Relaxed surfaces of Na4Ag2Li3Mg3Te8 (P1)

Miller indices refer to the conventional cell with roughly a = 9.1 Å, b = 9.1 Å, c = 7.7 Å, alpha = 90.0°, beta = 90.0°, gamma = 120.0°. A slab's termination, or an adsorbate's site, needn't be the most stable one. Unless it was free, the lattice is the bulk crystal's, which may come from another functional.

A (011) slab (4 Ag, 6 Li, 6 Mg, 8 Na and 16 Te atoms), relaxed in r2SCAN with the first 10 atoms held:
40
Lattice="9.0847 0 0 -4.5403 11.1301 0 0 0 25.6034" pbc="T T F"
Te 2.274 8.031 12.408
Te -2.316 8.054 12.382
Ag 0.021 9.709 12.568
Li 4.475 9.709 12.672
Na 0.046 5.699 12.942
Na 4.476 5.713 12.932
Ag 0.008 1.74 13.133
Li 4.496 1.705 13.068
Te 2.288 3.365 13.43
Te 6.761 3.358 13.436
Li 4.536 6.998 7.706
Te 2.342 8.541 7.738
Na 0.054 10.463 7.678
Na 4.442 10.654 7.739
Te -2.372 8.651 7.868
Ag -0.024 7.239 8.198
Te 4.529 5.045 9.566
Te -0.007 4.97 9.714
Mg -2.293 6.597 10.007
Mg 2.278 6.671 9.986
Te 4.536 0.561 10.427
Na 2.27 2.806 10.408
Na 6.787 2.823 10.386
Li 2.24 9.964 10.375
Mg -2.271 10.055 10.408
Te -0.025 0.515 10.54
Te -0.019 10.919 15.151
Te 4.535 10.913 15.227
Mg 6.802 1.401 15.54
Mg 2.253 1.461 15.527
Na -2.298 8.627 15.645
Na 2.259 8.597 15.551
Li 2.317 4.822 15.796
Mg 6.725 4.85 15.823
Te -0.027 6.382 16.127
Te 4.521 6.459 16.152
Ag 0.059 4.013 17.499
Te 2.415 2.849 17.927
Te 6.695 2.9 17.905
Li 4.51 4.603 18.116

A (1-11) slab (4 Ag, 6 Li, 6 Mg, 8 Na and 16 Te atoms), relaxed in r2SCAN with the first 10 atoms held:
40
Lattice="9.1371 0 0 4.5795 11.0493 0 0 0 25.8101" pbc="T T F"
Te 2.202 3.085 12.371
Te 6.787 3.106 12.406
Ag 4.505 1.388 12.611
Mg 9.056 1.488 12.693
Na 4.507 5.475 12.94
Na 9.075 5.465 12.87
Li 9.096 9.4 13.115
Ag 4.505 9.313 13.166
Te 6.828 7.743 13.424
Te 11.333 7.734 13.387
Na 4.6 0.589 7.59
Li 9.141 4.133 7.726
Te 2.176 2.449 7.807
Te 6.902 2.553 7.852
Ag 4.481 3.814 8.289
Te 9.09 6.085 9.611
Te 4.558 6.107 9.735
Li 2.208 4.498 9.928
Mg 6.865 4.479 9.95
Mg 2.256 1.156 10.276
Li 6.75 1.165 10.298
Na 11.371 8.228 10.297
Na 6.824 8.267 10.311
Te 9.087 10.525 10.481
Te 4.517 10.627 10.61
Te 4.471 0.243 15.218
Te 9.039 0.321 15.256
Li 11.385 9.679 15.45
Na 2.223 2.553 15.503
Na 6.739 2.585 15.502
Mg 6.733 9.687 15.465
Li 6.682 6.231 15.716
Mg 11.416 6.341 15.809
Te 4.471 4.665 16.144
Te 9.065 4.802 16.169
Ag 4.582 6.98 17.566
Mg 8.967 6.98 17.762
Te 11.32 8.321 17.974
Te 6.766 8.54 18.061
Na 9.172 10.499 18.147

A (010) slab (4 Ag, 6 Li, 6 Mg, 8 Na and 16 Te atoms), relaxed in r2SCAN with the first 18 atoms held:
40
Lattice="7.741 0 0 -0.0261 9.0847 0 0 0 30.6292" pbc="T T F"
Li 2.871 2.204 12.744
Te 5.692 2.268 12.686
Te 5.644 6.763 12.684
Mg 2.807 6.824 12.768
Ag 4.637 0.013 13.995
Te 1.882 4.506 13.998
Te 1.767 9.066 14.02
Li 4.697 4.466 14.068
Na 7.671 2.251 15.28
Na 7.705 6.774 15.349
Ag 2.81 4.538 16.646
Li 2.776 9.027 16.575
Te 5.743 4.514 16.664
Te 5.647 9.04 16.663
Te 1.9 2.204 18.013
Mg 4.729 2.253 17.957
Te 1.878 6.816 18.013
Mg 4.674 6.752 18.007
Na 7.602 2.261 7.815
Te 5.7 4.501 8.603
Te 5.776 9.064 8.642
Li 3.006 4.545 8.821
Ag 3.112 9.084 9.333
Mg 4.836 2.27 10.039
Te 1.948 2.363 10.032
Mg 4.9 6.773 9.984
Te 1.967 6.718 10.072
Na 7.687 0.017 11.335
Na 7.621 4.508 11.358
Na 7.702 4.525 19.408
Na 7.706 9.033 19.409
Te 5.583 2.166 20.63
Te 5.626 6.831 20.649
Mg 2.632 2.196 20.735
Li 2.701 6.765 20.694
Ag 4.348 4.516 21.324
Li 4.475 9.018 21.789
Te 1.762 4.454 22.103
Te 1.82 9.018 22.068
Na 0.01 6.769 22.867
